Relaxed surfaces of Th2CuSi3Ga2 (P3m1)

Miller indices refer to the conventional cell with roughly a = 4.1 Å, c = 11.1 Å. A slab's termination, or an adsorbate's site, needn't be the most stable one. Unless it was free, the lattice is the bulk crystal's, which may come from another functional.

A (0001) slab (1 Cu, 2 Ga, 3 Si and 2 Th atoms), relaxed in r2SCAN with the first 2 atoms held:
8
Lattice="4.2013 0 0 -2.1007 3.6385 0 0 0 24.2874" pbc="T T F"
Cu 0 2.426 12.056
Si 2.101 1.213 12.187
Si 2.101 1.213 8.035
Ga 0 2.426 7.953
Th 0 0 10.12
Th 0 0 14.16
Si 0 2.426 16.219
Ga 2.101 1.213 16.36
